Relaxed structures from a DFT study of CH2C(CH2)O adsorbed on Ir(111)

They can include metastable forms and reference structures, such as a clean host or a free molecule. Learned potentials proposed many of the starting structures, and made any amorphous part.

A slab (C3H4Ir96O), relaxed in rev-vdW-DF2 with the first 64 atoms held:
104
Lattice="10.9144 0 0 -5.4572 9.4522 0 0 0 27.5" pbc="T T F"
Ir 1.364 0.788 6
Ir 4.093 0.788 6
Ir 6.822 0.788 6
Ir 9.55 0.788 6
Ir 0 3.151 6
Ir 2.729 3.151 6
Ir 5.457 3.151 6
Ir 8.186 3.151 6
Ir -1.364 5.514 6
Ir 1.364 5.514 6
Ir 4.093 5.514 6
Ir 6.822 5.514 6
Ir -2.729 7.877 6
Ir 0 7.877 6
Ir 2.729 7.877 6
Ir 5.457 7.877 6
Ir 0 0 8.228
Ir 2.729 0 8.228
Ir 5.457 0 8.228
Ir 8.186 0 8.228
Ir -1.364 2.363 8.228
Ir 1.364 2.363 8.228
Ir 4.093 2.363 8.228
Ir 6.822 2.363 8.228
Ir -2.729 4.726 8.228
Ir 0 4.726 8.228
Ir 2.729 4.726 8.228
Ir 5.457 4.726 8.228
Ir -4.093 7.089 8.228
Ir -1.364 7.089 8.228
Ir 1.364 7.089 8.228
Ir 4.093 7.089 8.228
Ir 0 1.575 10.456
Ir 2.729 1.575 10.456
Ir 5.457 1.575 10.456
Ir 8.186 1.575 10.456
Ir -1.364 3.938 10.456
Ir 1.364 3.938 10.456
Ir 4.093 3.938 10.456
Ir 6.822 3.938 10.456
Ir -2.729 6.301 10.456
Ir 0 6.301 10.456
Ir 2.729 6.301 10.456
Ir 5.457 6.301 10.456
Ir -4.093 8.665 10.456
Ir -1.364 8.665 10.456
Ir 1.364 8.665 10.456
Ir 4.093 8.665 10.456
Ir 1.364 0.788 12.684
Ir 4.093 0.788 12.684
Ir 6.822 0.788 12.684
Ir 9.55 0.788 12.684
Ir 0 3.151 12.684
Ir 2.729 3.151 12.684
Ir 5.457 3.151 12.684
Ir 8.186 3.151 12.684
Ir -1.364 5.514 12.684
Ir 1.364 5.514 12.684
Ir 4.093 5.514 12.684
Ir 6.822 5.514 12.684
Ir -2.729 7.877 12.684
Ir 0 7.877 12.684
Ir 2.729 7.877 12.684
Ir 5.457 7.877 12.684
Ir -1.36 2.361 14.901
Ir 1.369 2.355 14.893
Ir 4.096 2.358 14.893
Ir 6.826 2.368 14.888
Ir -2.725 4.744 14.919
Ir 0.001 4.724 14.894
Ir 2.735 4.723 14.895
Ir 5.471 4.747 14.929
Ir -4.081 7.091 14.944
Ir -1.374 7.082 14.911
Ir 1.367 7.086 14.897
Ir 4.123 7.081 14.93
Ir -5.438 9.437 14.92
Ir -2.732 9.435 14.913
Ir -0.003 9.444 14.89
Ir 2.738 9.446 14.893
Ir 0.005 1.589 17.076
Ir 2.745 1.584 17.075
Ir 5.468 1.566 17.077
Ir 8.191 1.567 17.079
Ir -1.34 3.914 17.077
Ir 1.378 3.931 17.08
Ir 4.09 3.911 17.076
Ir 6.836 3.888 17.064
Ir 0.028 6.293 17.077
Ir 2.713 6.29 17.076
Ir 5.421 6.271 17.139
Ir -1.324 8.673 17.065
Ir 1.372 8.661 17.076
Ir 4.065 8.683 17.067
Ir -2.677 6.272 17.174
Ir -4.084 8.703 17.173
O 5.671 6.407 19.186
C -2.86 6.311 19.315
C 6.808 7.063 19.277
C -4.136 8.52 19.317
H -2.978 5.289 19.69
H -5.078 8.928 19.694
H -2.009 6.84 19.755
H -3.25 8.992 19.753

A slab (C3H4Ir96O), relaxed in rev-vdW-DF2 with the first 64 atoms held:
104
Lattice="10.9144 0 0 -5.4572 9.4522 0 0 0 27.5" pbc="T T F"
Ir 1.364 0.788 6
Ir 4.093 0.788 6
Ir 6.822 0.788 6
Ir 9.55 0.788 6
Ir 0 3.151 6
Ir 2.729 3.151 6
Ir 5.457 3.151 6
Ir 8.186 3.151 6
Ir -1.364 5.514 6
Ir 1.364 5.514 6
Ir 4.093 5.514 6
Ir 6.822 5.514 6
Ir -2.729 7.877 6
Ir 0 7.877 6
Ir 2.729 7.877 6
Ir 5.457 7.877 6
Ir 0 0 8.228
Ir 2.729 0 8.228
Ir 5.457 0 8.228
Ir 8.186 0 8.228
Ir -1.364 2.363 8.228
Ir 1.364 2.363 8.228
Ir 4.093 2.363 8.228
Ir 6.822 2.363 8.228
Ir -2.729 4.726 8.228
Ir 0 4.726 8.228
Ir 2.729 4.726 8.228
Ir 5.457 4.726 8.228
Ir -4.093 7.089 8.228
Ir -1.364 7.089 8.228
Ir 1.364 7.089 8.228
Ir 4.093 7.089 8.228
Ir 0 1.575 10.456
Ir 2.729 1.575 10.456
Ir 5.457 1.575 10.456
Ir 8.186 1.575 10.456
Ir -1.364 3.938 10.456
Ir 1.364 3.938 10.456
Ir 4.093 3.938 10.456
Ir 6.822 3.938 10.456
Ir -2.729 6.301 10.456
Ir 0 6.301 10.456
Ir 2.729 6.301 10.456
Ir 5.457 6.301 10.456
Ir -4.093 8.665 10.456
Ir -1.364 8.665 10.456
Ir 1.364 8.665 10.456
Ir 4.093 8.665 10.456
Ir 1.364 0.788 12.684
Ir 4.093 0.788 12.684
Ir 6.822 0.788 12.684
Ir 9.55 0.788 12.684
Ir 0 3.151 12.684
Ir 2.729 3.151 12.684
Ir 5.457 3.151 12.684
Ir 8.186 3.151 12.684
Ir -1.364 5.514 12.684
Ir 1.364 5.514 12.684
Ir 4.093 5.514 12.684
Ir 6.822 5.514 12.684
Ir -2.729 7.877 12.684
Ir 0 7.877 12.684
Ir 2.729 7.877 12.684
Ir 5.457 7.877 12.684
Ir -1.355 2.365 14.893
Ir 1.371 2.38 14.926
Ir 4.095 2.364 14.895
Ir 6.827 2.358 14.894
Ir -2.72 4.726 14.889
Ir 0.021 4.729 14.939
Ir 2.72 4.729 14.937
Ir 5.457 4.725 14.889
Ir -4.089 7.087 14.895
Ir -1.34 7.075 14.924
Ir 1.369 7.073 14.933
Ir 4.078 7.072 14.92
Ir -5.453 9.446 14.89
Ir -2.725 9.446 14.894
Ir 0.006 9.443 14.893
Ir 2.731 9.439 14.892
Ir 2.753 1.549 17.075
Ir -0.002 1.554 17.074
Ir 5.471 1.568 17.079
Ir 8.2 1.566 17.079
Ir -1.398 3.909 17.069
Ir 1.376 3.897 17.134
Ir 4.149 3.908 17.069
Ir 6.833 3.931 17.078
Ir -2.739 6.292 17.072
Ir 5.49 6.294 17.072
Ir -4.086 8.661 17.076
Ir -1.362 8.677 17.075
Ir 1.375 8.701 17.072
Ir 4.11 8.675 17.073
Ir -0.033 6.326 17.175
Ir 2.783 6.321 17.171
O 1.378 4.15 19.187
C 1.381 5.463 19.268
C 0.108 6.172 19.311
C 2.658 6.168 19.308
H -0.718 5.56 19.688
H 3.482 5.552 19.683
H 0.15 7.172 19.756
H 2.621 7.167 19.753
